Relaxed structures from a DFT study of V2P (Pnma)

They can include metastable forms and reference structures, such as a clean host or a free molecule. Learned potentials proposed many of the starting structures, and made any amorphous part.

A crystal (V2P), relaxed in rev-vdW-DF2:
{"group": "Pnma", "cell": {"a": 6.156, "b": 3.255, "c": 7.535}, "sites": [["P", "4c", 0.2491, 0.25, 0.142], ["V", "4c", 0.0419, 0.75, 0.3331], ["V", "4c", 0.1388, 0.75, 0.9413]]}
